Relaxed point defects in Mg5ZnN4 (Pmmn)

Each is one defect in a periodic cell, named by the atoms that it adds and removes. Nearby atoms may have rearranged, and its site needn't be the most stable one. Unless it was free, the lattice is the bulk crystal's, which may come from another functional.

N in place of one Zn atom (Mg40N33Zn7, charge +1), loosely relaxed in r2SCAN:
80
Lattice="0 0 10.269 -6.7041 -7.0533 5.1345 6.7041 -7.0533 5.1345" pbc="T T T"
Mg -0.047 -0.375 1.293
N -0.025 -1.771 2.831
Mg -3.369 -3.921 3.814
Mg 0.017 -3.835 3.847
Mg 3.325 -3.841 3.847
Zn 1.674 -1.768 4.005
N -1.7 -3.521 5.128
N 1.67 -6.86 5.24
N 1.673 -3.495 5.171
Mg -5.032 -5.363 6.239
Zn -1.656 -5.306 6.304
Zn 4.999 -5.305 6.305
Mg -3.31 -7.428 6.423
Mg 0.055 -7.41 6.422
Mg 3.291 -7.408 6.424
Mg 1.671 -5.207 6.363
Mg -0.051 -3.173 6.433
Mg -0.051 -0.364 6.435
N -3.372 -5.291 7.446
N -0.023 -5.232 7.487
N 3.367 -5.232 7.486
N 0.006 -8.823 7.945
N 3.336 -8.823 7.946
N -3.336 -8.821 7.962
N -0.12 -1.77 7.973
Mg 0.007 -10.971 8.943
Mg 3.334 -6.674 8.95
Mg -3.378 -6.751 8.982
Mg 0.008 -6.673 8.951
Mg -0.038 -3.841 8.991
Mg 3.375 -3.835 8.987
Mg -1.647 -8.822 9.134
Zn 1.672 -8.823 9.107
Mg 4.989 -8.821 9.135
Mg -3.5 -3.998 9.069
Zn 1.665 -1.768 9.116
N 1.671 -10.66 10.237
N 1.672 -6.987 10.241
N -1.661 -10.576 10.261
N -5.032 -7.095 10.305
N -1.659 -7.069 10.263
N 5.005 -7.07 10.263
N -1.743 -3.51 10.253
N 1.673 -3.495 10.28
Zn -1.704 -5.284 11.437
Mg 1.672 -5.229 11.376
Mg 0.027 -10.336 11.485
Mg 3.319 -10.334 11.486
Mg 0.028 -7.312 11.49
Mg 3.321 -7.31 11.49
Mg -5.031 -5.385 11.496
Mg -3.306 -10.226 11.567
Mg -3.306 -7.417 11.566
Mg -0.046 -3.162 11.56
N 0.014 -12.348 12.58
N -3.334 -5.362 12.618
N 0.013 -5.296 12.583
N 3.334 -5.301 12.58
N 0.463 -8.829 12.947
N 2.87 -8.823 12.95
N -3.248 -8.822 13.107
N 1.666 -8.819 13.598
Mg 0.015 -13.804 14.117
Mg -3.33 -6.756 14.121
Mg 0.139 -11.051 14.199
Mg 0.132 -6.584 14.208
Mg 3.201 -6.598 14.203
Mg -1.572 -8.821 14.319
Mg 4.918 -8.822 14.327
N -1.616 -10.562 15.384
N -5.034 -7.094 15.411
N -1.618 -7.081 15.386
N 4.96 -7.081 15.388
N 1.672 -10.787 15.508
Zn -1.654 -12.337 16.57
Mg -3.307 -10.214 16.695
Mg 0.056 -10.233 16.687
Mg 3.292 -10.235 16.69
N -0.022 -12.416 17.753
Mg -0.041 -13.804 19.258

N in place of one Zn atom (Mg40N33Zn7, charge +3), loosely relaxed in r2SCAN:
80
Lattice="0 0 10.269 -6.7041 -7.0533 5.1345 6.7041 -7.0533 5.1345" pbc="T T T"
Mg -0.057 -0.362 1.245
N -0.033 -1.756 2.825
Mg -0.012 -3.871 3.865
Mg 3.348 -3.876 3.868
Mg -3.428 -3.832 3.862
Zn 1.671 -1.817 3.966
N -1.714 -3.516 5.145
N 1.669 -3.483 5.173
N 1.669 -6.912 5.26
Mg -5.032 -5.368 6.255
Zn -1.631 -5.321 6.27
Zn 4.972 -5.324 6.27
Mg -3.304 -7.417 6.376
Mg 1.671 -5.215 6.356
Mg -0.058 -3.179 6.447
Mg -0.044 -0.392 6.373
Mg 0.065 -7.39 6.453
Mg 3.279 -7.39 6.452
N -3.34 -5.353 7.422
N -0.021 -5.216 7.498
N 3.365 -5.22 7.497
N -3.335 -8.807 7.957
N -0.004 -8.805 7.971
N 3.341 -8.802 7.974
N -0.107 -1.722 7.951
Mg -3.395 -6.812 8.927
Mg 0.06 -10.885 8.993
Mg -0.006 -6.653 8.988
Mg 3.345 -6.655 8.988
Mg -3.143 -4.098 8.999
Mg 0.05 -3.819 8.99
Mg 3.293 -3.821 8.99
Zn 1.669 -8.771 9.132
Mg -1.655 -8.818 9.163
Mg 4.993 -8.817 9.167
N -1.65 -10.571 10.277
N 1.669 -10.613 10.309
N -1.655 -7.073 10.286
N 5.001 -7.073 10.286
N -5.031 -6.978 10.284
N 1.671 -7.024 10.281
N -1.631 -3.509 10.263
N 1.673 -3.494 10.29
Zn -1.624 -5.343 11.447
Mg 1.673 -5.268 11.389
Zn 4.973 -5.34 11.445
Mg 0.01 -10.38 11.537
Mg 3.332 -10.376 11.54
Mg -3.311 -7.448 11.506
Mg -5.028 -5.37 11.548
Mg -3.302 -10.234 11.58
Mg 0.065 -7.387 11.56
Mg 3.286 -7.381 11.558
Mg 0.037 -3.16 11.577
N -3.328 -5.157 12.548
N -0.019 -12.41 12.553
N 0.028 -5.333 12.61
N 3.321 -5.332 12.609
N -3.257 -8.776 13.084
N 0.447 -8.974 13.157
N 2.894 -8.962 13.154
N 1.671 -9.379 13.687
Mg 0.029 -13.862 14.064
Mg -0.213 -11.149 14.125
Mg -3.304 -6.667 14.073
Zn -5.033 -8.75 14.224
Mg 0.159 -6.623 14.224
Mg 3.176 -6.634 14.218
Mg -1.615 -8.803 14.332
Mg 4.959 -8.805 14.335
N 1.676 -10.256 14.672
N -1.724 -10.561 15.392
N -1.611 -7.065 15.366
N 4.951 -7.069 15.367
N -5.033 -7.039 15.351
Mg -3.389 -10.216 16.711
Mg -0.292 -10.191 16.796
Mg 3.649 -10.189 16.804
N -0.025 -12.212 17.681
Mg -0.063 -13.72 19.209

N in place of one Zn atom (Mg40N33Zn7, charge -1, atomic moments summing to 1.4 μB), loosely relaxed in r2SCAN:
80
Lattice="0 0 10.269 -6.7041 -7.0533 5.1345 6.7041 -7.0533 5.1345" pbc="T T T"
Mg 0.02 -0.396 1.299
N 0.061 -1.789 2.829
Mg 3.369 -3.894 3.799
Mg 0.159 -3.717 3.815
Mg -3.346 -3.902 3.903
Mg -1.67 -1.816 3.975
N -1.6 -3.53 5.105
N 1.743 -3.582 5.161
Zn -1.605 -5.319 6.143
Mg -4.955 -5.395 6.225
Zn 5.004 -5.417 6.273
Mg 1.734 -5.34 6.266
Mg 0.037 -7.47 6.401
Mg 3.392 -7.508 6.414
Mg 0.044 -3.241 6.415
Mg -0.094 -0.447 6.457
Mg -3.267 -7.387 6.703
N -3.255 -5.343 7.271
N 0.041 -5.322 7.432
N 3.378 -5.346 7.455
N -3.302 -9.047 7.926
N 3.36 -8.905 7.938
N -0.017 -8.816 7.982
N -0.012 -1.876 7.983
Mg 0.104 -6.761 8.892
Mg 3.365 -6.755 8.95
Mg -0.016 -10.955 8.973
Mg 0.106 -3.905 8.96
Mg 3.373 -3.937 8.952
Zn 1.688 -8.885 9.13
Mg -1.733 -8.733 9.145
Mg -1.76 -1.948 9.104
Zn -4.811 -8.682 9.15
Mg -2.588 -5.314 9.15
N 5.018 -7.111 10.225
N 1.707 -7.024 10.23
N -1.616 -6.926 10.222
N 1.731 -3.573 10.237
N -1.659 -10.604 10.269
N 1.675 -10.645 10.294
N -1.615 -3.684 10.259
N -5.135 -7.124 10.408
Mg -3.331 -7.375 11.433
Mg 0.018 -7.149 11.417
Zn 5.022 -5.366 11.439
Mg 1.756 -5.273 11.378
Mg -0.007 -10.558 11.5
Mg -3.299 -10.248 11.536
Mg 3.355 -7.454 11.506
Mg 0.046 -3.19 11.531
Zn -1.649 -5.234 11.71
Mg 3.401 -10.35 11.827
N 0.039 -12.508 12.557
N -3.382 -5.34 12.645
N 3.363 -5.332 12.573
N 0.112 -5.194 12.604
N -3.25 -8.831 13.055
N 3.325 -8.69 13.062
N 0.076 -8.223 13.082
N 0.045 -9.511 13.201
Mg 0.073 -13.935 14.114
Mg -3.341 -6.797 14.148
Mg 3.383 -6.771 14.059
Mg 0.048 -11.264 14.247
Zn -4.976 -8.857 14.213
Mg 0.094 -6.494 14.198
Mg 1.842 -9.011 14.383
Mg -1.67 -8.88 14.359
N -1.679 -10.658 15.388
N 5.035 -7.183 15.404
N -5.002 -7.147 15.418
N -1.597 -7.131 15.387
N 1.721 -7.122 15.427
N 1.556 -10.642 15.567
Mg 1.602 -12.417 16.623
Mg 3.331 -10.357 16.614
Mg -3.316 -10.277 16.647
Mg -0.086 -10.267 16.742
N -0.06 -12.423 17.799
Mg -0.004 -13.873 19.277

N in place of one Zn atom (Mg40N33Zn7, charge -3), loosely relaxed in r2SCAN:
80
Lattice="0 0 10.269 -6.7041 -7.0533 5.1345 6.7041 -7.0533 5.1345" pbc="T T T"
Mg -0.01 -0.413 1.34
N 0.071 -1.816 2.897
Mg 3.386 -3.892 3.802
Mg 0.119 -3.802 3.853
Mg -3.349 -3.941 3.951
Mg -1.667 -1.839 4.012
N -1.623 -3.554 5.143
N 1.74 -3.579 5.161
Zn -1.627 -5.377 6.205
Mg 1.72 -5.359 6.226
Mg 0.036 -7.547 6.299
Mg 3.429 -7.436 6.395
Mg 0.029 -3.275 6.457
Mg -0.039 -0.444 6.474
Mg -3.344 -7.386 6.662
N -3.332 -5.357 7.27
N 0.056 -5.251 7.402
N 3.395 -5.322 7.414
N -3.323 -9.043 7.913
N -0.009 -8.828 7.931
N 3.393 -8.847 7.93
N -0.012 -1.856 7.978
Mg 0.053 -6.703 8.806
Mg 3.428 -6.714 8.937
Mg 3.366 -3.91 8.949
Mg -0.027 -10.931 9.019
Mg 0.02 -3.915 9.022
Zn 1.705 -8.835 9.073
Mg -1.745 -8.692 9.098
Mg -1.74 -1.912 9.13
Zn 1.697 -1.817 9.097
Zn -4.827 -8.749 9.178
Mg -3.282 -5.562 9.264
N 1.722 -6.953 10.139
N -1.672 -6.845 10.121
N 1.658 -10.579 10.295
N -1.65 -10.519 10.286
N 5.052 -7.145 10.264
N 1.734 -3.56 10.251
N -4.998 -7.076 10.394
N -1.559 -3.525 10.376
Mg -0.003 -7.079 11.318
Mg 1.627 -12.375 11.39
Mg 1.773 -5.262 11.38
Zn -1.576 -12.347 11.452
Mg 0.016 -9.969 11.515
Mg 3.319 -7.483 11.487
Mg -3.193 -7.425 11.521
Zn 5.024 -5.391 11.462
Mg -3.311 -10.282 11.553
Mg -5.018 -5.394 11.62
Zn -1.646 -5.18 11.59
Mg 0.11 -3.181 11.595
Mg 3.411 -10.37 11.867
N 0.03 -12.666 12.632
N 3.364 -5.34 12.595
N 0.108 -5.158 12.571
N -0.125 -8.258 12.731
N -3.299 -5.395 12.72
N -3.297 -8.898 13.091
N 3.377 -8.69 13.057
N 0.162 -9.515 13.423
Mg 3.364 -6.798 14.044
Mg 0.089 -6.683 13.997
Mg 0.1 -13.974 14.16
Mg 0.051 -11.261 14.154
Mg -1.555 -8.929 14.233
Mg -3.305 -6.857 14.192
Mg 1.856 -9.118 14.336
N -1.681 -10.733 15.412
N -1.613 -7.179 15.398
N 1.724 -7.157 15.394
N -5.023 -7.128 15.427
N 5.044 -7.127 15.397
N 1.705 -10.809 15.566
Mg -3.274 -10.277 16.639
Mg 3.39 -10.297 16.632
Mg -0.02 -10.344 16.686
N -0.028 -12.415 17.827
Mg -0.005 -13.855 19.301

N in place of one Zn atom (Mg40N33Zn7, charge +2, atomic moments summing to 0.7 μB), loosely relaxed in r2SCAN:
80
Lattice="0 0 10.269 -6.7041 -7.0533 5.1345 6.7041 -7.0533 5.1345" pbc="T T T"
Mg -0.046 -0.376 1.28
N -0.034 -1.768 2.823
Mg -3.377 -3.904 3.812
Mg 0.009 -3.806 3.836
Mg 3.326 -3.807 3.836
Zn 1.666 -1.768 3.997
N -1.698 -3.528 5.132
N 1.672 -6.915 5.2
N 1.67 -3.508 5.157
Mg -5.031 -5.363 6.25
Zn -1.639 -5.316 6.308
Zn 4.991 -5.316 6.312
Mg 1.675 -5.23 6.335
Mg -3.307 -7.431 6.414
Mg 0.054 -7.42 6.425
Mg 3.296 -7.418 6.426
Mg -0.04 -3.174 6.429
Mg -0.039 -0.363 6.427
N -3.358 -5.302 7.442
N -0.004 -5.251 7.478
N 3.356 -5.253 7.477
N -3.335 -8.823 7.958
N 0.002 -8.824 7.952
N 3.332 -8.82 7.955
N -0.117 -1.767 7.97
Mg 0.011 -10.959 8.948
Mg 0.011 -6.687 8.947
Mg 3.324 -6.687 8.949
Mg -3.376 -6.786 8.969
Mg -0.026 -3.855 8.983
Mg 3.361 -3.857 8.982
Mg -1.645 -8.823 9.144
Zn 1.666 -8.823 9.108
Mg 4.984 -8.823 9.145
Mg -3.462 -4.064 9.093
Zn 1.666 -1.769 9.123
N -1.743 -3.515 10.249
N -1.663 -10.581 10.266
N 1.672 -10.637 10.271
N -5.031 -7.081 10.292
N -1.663 -7.064 10.266
N 5.005 -7.063 10.265
N 1.67 -7.006 10.273
N 1.671 -3.5 10.281
Zn -1.715 -5.277 11.442
Mg 1.674 -5.226 11.386
Mg 0.005 -10.378 11.498
Mg 3.343 -10.378 11.499
Mg 0.004 -7.266 11.501
Mg 3.341 -7.264 11.5
Mg -5.031 -5.36 11.469
Mg -3.317 -10.227 11.561
Mg -3.317 -7.418 11.563
Mg -0.049 -3.162 11.552
N 0.007 -12.356 12.583
N -3.348 -5.338 12.61
N 0.007 -5.287 12.582
N 3.347 -5.291 12.578
N 0.48 -8.822 12.993
N 2.848 -8.822 12.991
N -3.252 -8.824 13.106
N 1.666 -8.823 13.481
Mg 0.01 -13.836 14.108
Mg -3.342 -6.737 14.114
Mg 0.101 -11.117 14.229
Mg 0.103 -6.529 14.227
Mg 3.241 -6.529 14.229
Mg -1.623 -8.823 14.359
Mg 4.966 -8.823 14.364
N -1.617 -10.568 15.38
N -5.03 -7.089 15.415
N -1.617 -7.076 15.38
N 4.962 -7.077 15.383
N 1.673 -10.728 15.467
Zn -1.638 -12.33 16.574
Mg -3.308 -10.213 16.683
Mg 0.054 -10.225 16.692
Mg 3.295 -10.224 16.695
N -0.006 -12.393 17.747
Mg -0.024 -13.787 19.254

N in place of one Zn atom (Mg40N33Zn7, charge -2, atomic moments summing to 0.7 μB), loosely relaxed in r2SCAN:
80
Lattice="0 0 10.269 -6.7041 -7.0533 5.1345 6.7041 -7.0533 5.1345" pbc="T T T"
Mg 0.016 -0.399 1.339
N 0.06 -1.826 2.851
Mg 3.392 -3.891 3.806
Mg 0.142 -3.784 3.828
Mg -3.363 -3.924 3.936
Mg -1.667 -1.837 3.983
N -1.613 -3.544 5.113
N 1.748 -3.595 5.15
Zn -1.61 -5.353 6.139
Mg 1.727 -5.362 6.22
Mg 0.036 -7.522 6.321
Mg -5.035 -5.324 6.27
Mg 3.422 -7.46 6.399
Mg 0.046 -3.263 6.421
Mg -0.111 -0.477 6.49
Mg -3.328 -7.361 6.707
N -3.277 -5.32 7.261
N 0.05 -5.272 7.395
N 3.385 -5.338 7.424
N -3.319 -9.04 7.923
N 3.378 -8.873 7.924
N -0.015 -8.805 7.949
N -0.016 -1.892 7.998
Mg 0.094 -6.725 8.809
Mg 3.406 -6.734 8.94
Mg -0.022 -10.954 9.032
Mg 0.087 -3.9 8.972
Mg 3.365 -3.936 8.954
Zn 1.696 -8.856 9.083
Mg -1.742 -8.698 9.112
Mg -1.753 -1.931 9.121
Zn -4.829 -8.733 9.178
Mg -2.705 -5.262 9.176
N -1.65 -6.864 10.145
N 1.718 -6.974 10.166
N 1.726 -3.559 10.245
N 1.665 -10.579 10.315
N -1.643 -10.536 10.3
N 5.017 -7.145 10.253
N -1.622 -3.657 10.278
N -5.13 -7.181 10.466
Mg 0.002 -7.089 11.305
Mg -3.292 -7.413 11.444
Mg 1.77 -5.26 11.372
Zn -1.6 -12.378 11.461
Mg -3.311 -10.273 11.547
Mg 0.015 -10.091 11.532
Mg 3.325 -7.467 11.494
Mg -5.072 -5.413 11.538
Zn 5.016 -5.385 11.453
Mg 0.052 -3.197 11.547
Zn -1.66 -5.23 11.692
Mg 3.425 -10.344 11.825
N 0.04 -12.61 12.63
N 3.357 -5.335 12.589
N 0.111 -5.195 12.572
N -0.111 -8.321 12.717
N -3.355 -5.367 12.691
N -3.261 -8.873 13.082
N 3.336 -8.691 13.064
N 0.127 -9.451 13.445
Mg 0.074 -6.659 14.04
Mg 3.376 -6.783 14.052
Mg 0.087 -13.968 14.167
Mg 0.078 -11.259 14.201
Zn -4.986 -8.853 14.229
Mg -3.322 -6.833 14.167
Mg 1.869 -9.087 14.416
Mg -1.623 -8.929 14.355
N -1.685 -10.714 15.409
N -1.597 -7.155 15.369
N 1.716 -7.154 15.384
N 5.047 -7.157 15.406
N -5.009 -7.118 15.433
N 1.629 -10.744 15.591
Mg -3.301 -10.271 16.647
Mg 3.341 -10.353 16.65
Mg -0.049 -10.331 16.742
N -0.053 -12.41 17.828
Mg 0.001 -13.857 19.303

Mg in place of one N atom (Mg41N31Zn8, charge +1), loosely relaxed in r2SCAN:
80
Lattice="0 0 10.269 -6.7041 -7.0533 5.1345 6.7041 -7.0533 5.1345" pbc="T T T"
Mg -0.058 -0.531 1.171
N 0.056 -1.782 2.827
Mg 3.342 -3.895 3.788
Mg -3.348 -3.875 3.862
Mg 0.021 -3.899 3.878
N -1.666 -3.492 5.126
N 1.713 -7 5.152
N 1.71 -3.592 5.151
Zn -1.672 -5.289 6.3
Mg 1.735 -5.295 6.306
Mg -3.363 -7.387 6.422
Mg 0.011 -7.403 6.423
Mg 3.44 -7.412 6.37
Mg 0.009 -3.181 6.417
Mg 0.011 -0.329 6.403
N -3.422 -5.283 7.435
N 0.035 -5.289 7.465
N 3.483 -5.3 7.524
N -3.349 -8.834 7.887
N -0.012 -8.842 7.901
N -0.009 -1.754 7.911
N 3.355 -8.78 7.959
Mg 0.002 -10.959 8.947
Mg 3.092 -6.85 8.91
Mg 3.095 -3.742 8.903
Mg -1.689 -8.806 9.046
Mg -6.281 -6.844 8.958
Mg -3.343 -6.701 8.997
Mg -0.009 -6.701 8.991
Mg -3.323 -3.875 8.997
Mg -0.006 -3.873 8.992
Zn 1.621 -8.885 9.081
Mg 5.057 -8.765 9.107
Mg -1.679 -1.774 9.062
Zn -4.921 -8.921 9.166
N 5.017 -6.961 10.135
N -1.719 -10.516 10.155
N 1.663 -10.566 10.269
N -1.653 -7.073 10.252
N 1.628 -7.066 10.286
N -1.65 -3.508 10.26
N 1.633 -3.52 10.287
N -4.902 -7.174 10.378
Zn -1.384 -12.335 11.162
Mg 1.549 -12.339 11.357
Mg -0.078 -10.054 11.424
Mg -4.968 -5.297 11.366
Zn -1.683 -5.293 11.424
Mg 1.684 -5.293 11.378
Mg -3.27 -10.217 11.494
Mg 3.371 -7.401 11.506
Mg 3.342 -10.243 11.554
Mg -3.266 -7.44 11.593
Mg -0.004 -7.335 11.589
Mg -0.001 -3.251 11.589
N 3.346 -5.297 12.547
N -3.326 -5.29 12.608
N 0.023 -5.294 12.59
N 3.367 -8.799 13.031
N -3.348 -8.862 13.094
N 0.063 -8.814 13.088
Mg -1.573 -12.35 13.922
Mg 0.429 -10.818 14.064
Mg -3.339 -6.705 14.131
Mg 0.026 -6.69 14.146
Mg 3.349 -6.691 14.065
Mg -1.642 -8.875 14.234
Zn -5.077 -8.75 14.221
Zn 1.785 -8.723 14.301
N -1.683 -10.684 15.259
N 5.001 -7.112 15.311
N -5.036 -7.061 15.408
N -1.662 -7.095 15.397
N 1.803 -10.482 15.494
Mg -3.331 -10.236 16.635
Zn -1.653 -12.346 16.652
Mg 0.015 -10.263 16.655
Mg 3.431 -10.203 16.726
N 0.051 -12.348 17.68
Mg 0.012 -13.722 19.23

Mg in place of one N atom (Mg41N31Zn8, charge +3), loosely relaxed in r2SCAN:
80
Lattice="0 0 10.269 -6.7041 -7.0533 5.1345 6.7041 -7.0533 5.1345" pbc="T T T"
N 0.056 -1.759 2.734
Mg -3.378 -3.862 3.787
Mg 0.036 -3.93 3.873
Mg 3.311 -3.924 3.869
Mg -1.652 -1.75 3.976
N 1.679 -6.975 5.078
N -1.665 -3.478 5.078
N 1.675 -3.493 5.153
Zn -1.593 -5.165 6.218
Mg -5.025 -5.369 6.311
Mg 1.674 -5.214 6.267
Mg 0.118 -7.374 6.355
Mg 3.245 -7.374 6.358
Mg -0.024 -3.119 6.439
Mg -0.015 -0.326 6.441
Mg -5.022 -8.717 6.597
Mg -2.716 -7.334 6.65
Mg 6.099 -7.318 6.622
N -3.299 -5.361 7.411
N 0.019 -5.196 7.446
N 3.33 -5.201 7.447
N -3.409 -8.829 7.879
N -0.046 -8.769 7.888
N 3.385 -8.78 7.888
N -0.028 -1.708 7.972
Mg 0.013 -10.916 8.928
Mg -0.02 -6.64 8.935
Mg 3.359 -6.644 8.934
Mg -3.367 -3.869 8.906
Mg -3.429 -6.625 9.047
Mg 0.025 -3.801 8.996
Mg 3.32 -3.801 8.995
Mg -1.702 -8.804 9.126
Zn 1.673 -8.763 9.053
Zn -5.03 -8.804 9.326
N 1.675 -10.644 10.232
N -1.69 -10.533 10.221
N -1.711 -7.065 10.221
N 5.056 -7.067 10.212
N 1.673 -6.986 10.222
N -1.727 -3.531 10.207
N -5.033 -7.038 10.308
N 1.674 -3.337 10.405
Zn -1.767 -12.216 11.359
Zn -1.735 -5.346 11.367
Mg 1.671 -5.229 11.403
Mg 0.012 -10.213 11.49
Mg 3.344 -10.204 11.48
Mg -0.009 -7.4 11.492
Mg 3.36 -7.396 11.495
Mg -3.328 -10.168 11.574
Mg -3.342 -7.373 11.588
Mg -0.272 -3.316 11.606
N -0.05 -12.403 12.541
N -0.028 -5.265 12.545
N 3.376 -5.269 12.539
N -3.357 -5.308 12.578
N 0.004 -8.819 13.023
N 3.346 -8.824 13.022
N -3.33 -8.763 13.114
Mg 0.012 -10.919 14.046
Mg 0.065 -6.713 14.033
Mg 3.285 -6.709 14.032
Zn -5.033 -8.695 14.12
Mg -3.188 -6.679 14.113
Mg 0.067 -13.685 14.168
Mg -1.623 -8.818 14.248
Zn 1.677 -8.833 14.181
Mg 4.975 -8.817 14.247
N -1.63 -10.584 15.34
N -1.542 -7.029 15.344
N 4.893 -7.025 15.339
N 1.675 -10.609 15.358
Zn -1.62 -12.401 16.487
Mg 1.673 -12.33 16.56
Mg 0.011 -10.213 16.632
Mg 3.336 -10.207 16.623
Mg -3.08 -10.376 16.743
N -0.002 -12.348 17.707
Mg -0.173 -13.731 19.229

Mg in place of one N atom (Mg41N31Zn8, charge +5), loosely relaxed in r2SCAN:
80
Lattice="0 0 10.269 -6.7041 -7.0533 5.1345 6.7041 -7.0533 5.1345" pbc="T T T"
Mg 1.676 -1.794 1.594
N 0.044 -1.767 2.765
Mg -3.401 -3.83 3.776
Mg 0.035 -3.964 3.907
Mg 3.312 -3.962 3.909
Mg -1.663 -1.76 4.004
Zn 1.671 -1.781 4.265
N 1.676 -6.969 5.088
N -1.673 -3.488 5.084
N 1.675 -3.496 5.195
Zn -1.598 -5.167 6.219
Mg 1.675 -5.202 6.306
Mg 0.149 -7.381 6.361
Mg 3.208 -7.391 6.355
Mg -0.004 -0.319 6.404
Mg -0.054 -3.127 6.467
Mg -2.591 -7.387 6.71
Mg 5.968 -7.376 6.69
N -3.287 -5.455 7.385
N 0.004 -5.171 7.467
N 3.348 -5.167 7.467
N -3.401 -8.828 7.908
N -0.057 -8.77 7.881
N 3.394 -8.778 7.879
N -0.074 -1.631 7.987
Zn 1.668 -1.758 8.747
Mg 0.038 -10.886 8.917
Mg -0.034 -6.634 8.936
Mg 3.374 -6.636 8.93
Mg -3.359 -3.921 8.89
Zn 1.67 -8.711 9.032
Mg -3.448 -6.691 9.026
Mg 0.001 -3.833 9.046
Mg 3.345 -3.828 9.048
Mg -1.692 -8.816 9.151
N 1.676 -10.622 10.247
N -1.681 -10.542 10.225
N -1.714 -7.069 10.213
N 5.062 -7.065 10.204
N 1.676 -6.952 10.212
N -1.738 -3.54 10.203
N -5.033 -7.048 10.308
N 1.674 -3.262 10.396
Zn -1.74 -5.35 11.315
Zn -1.761 -12.218 11.355
Mg 3.367 -10.117 11.448
Mg 1.673 -5.196 11.415
Mg 1.682 -12.257 11.546
Mg -0.01 -10.127 11.455
Mg -3.353 -7.364 11.547
Mg 0 -7.356 11.495
Mg 3.357 -7.351 11.492
Mg -3.297 -10.176 11.607
Mg -0.339 -3.318 11.651
N -0.061 -12.497 12.509
N -3.353 -5.251 12.545
N -0.039 -5.271 12.547
N 3.391 -5.272 12.544
N 0.004 -8.802 13.019
N 3.343 -8.799 13.015
N -3.289 -8.68 13.133
Mg 0.002 -10.967 14.026
Mg 0.111 -6.734 14.027
Mg 3.234 -6.735 14.024
Mg -2.921 -6.603 13.973
Mg 6.261 -6.607 13.959
Mg 0.088 -13.741 14.151
Zn 1.676 -8.882 14.165
Mg -1.592 -8.836 14.28
Mg 4.942 -8.838 14.274
N -1.615 -10.592 15.339
N 1.674 -10.632 15.319
N -1.512 -7.032 15.357
N 4.863 -7.034 15.352
Zn -1.611 -12.4 16.442
Mg 1.672 -12.331 16.537
Mg 0.034 -10.221 16.618
Mg 3.319 -10.224 16.612
Mg -3.003 -10.377 16.795
N -0.003 -12.299 17.68

Mg in place of one N atom (Mg41N31Zn8, charge -1), loosely relaxed in r2SCAN:
80
Lattice="0 0 10.269 -6.7041 -7.0533 5.1345 6.7041 -7.0533 5.1345" pbc="T T T"
N -0.059 -1.821 2.926
Mg -0.046 -3.894 3.837
Mg 3.369 -3.894 3.808
Mg -3.403 -3.778 3.856
Zn 1.672 -1.807 4.01
N -1.512 -6.977 5.085
N 1.664 -7.034 5.138
N 1.665 -3.583 5.099
N -1.729 -3.51 5.134
Mg 1.653 -5.266 6.254
Zn 4.995 -5.273 6.274
Zn -1.635 -5.231 6.285
Mg 0.072 -7.393 6.4
Mg 3.247 -7.379 6.425
Mg -5.058 -5.504 6.374
Mg -0.045 -3.196 6.365
Mg -0.105 -0.279 6.45
Mg 6.222 -7.485 6.563
Mg -2.887 -7.438 6.555
N 3.309 -5.265 7.445
N -3.315 -5.327 7.493
N 0.024 -5.219 7.466
N -0.121 -1.838 7.838
N -0.009 -8.773 7.942
N -3.306 -8.858 8.039
N 3.352 -8.775 7.966
Mg 3.273 -3.73 8.929
Mg 0.04 -10.923 9.006
Mg -3.424 -6.728 9.018
Mg -0.012 -6.599 8.981
Mg 3.355 -6.614 8.988
Mg -3.34 -3.907 9.018
Mg 0.092 -3.709 8.958
Zn 1.656 -8.739 9.112
Mg -1.633 -8.818 9.193
Mg 4.994 -8.794 9.217
N -1.64 -10.6 10.237
N -1.654 -7.038 10.249
N 1.666 -10.662 10.314
N -5.023 -7.054 10.33
N 1.676 -7.006 10.268
N 5.015 -7.023 10.26
N -1.671 -3.494 10.252
N 1.683 -3.468 10.348
Zn -1.651 -5.261 11.386
Mg 1.68 -5.251 11.397
Mg -3.318 -10.32 11.456
Mg 0.008 -7.41 11.545
Mg -5.008 -5.33 11.546
Mg -0.006 -10.284 11.598
Mg 3.318 -10.287 11.596
Mg -3.207 -7.403 11.565
Mg 3.359 -7.407 11.555
Mg -0.063 -3.188 11.59
N 0.018 -5.286 12.565
N 3.337 -5.3 12.568
N -3.267 -5.14 12.6
N -0.057 -12.341 12.654
N -3.181 -8.997 12.892
N 0.013 -8.808 13.085
N 3.334 -8.82 13.08
Zn -4.967 -8.221 13.162
Mg 0.095 -6.704 14.076
Mg 3.251 -6.705 14.091
Mg 0.068 -13.754 14.159
Mg -0.012 -10.929 14.158
Mg -3.273 -6.524 14.182
Zn 1.678 -8.859 14.266
Mg -1.685 -8.775 14.268
Mg 5.007 -8.799 14.28
N 1.68 -10.614 15.445
N -1.675 -10.529 15.394
N 4.838 -7.021 15.376
Mg -5.022 -8.407 15.582
Zn -1.704 -12.304 16.525
Mg -3.274 -10.213 16.698
Mg -0.022 -10.242 16.715
Mg 3.388 -10.228 16.709
N -0.066 -12.268 17.728
Mg -0.085 -13.688 19.314
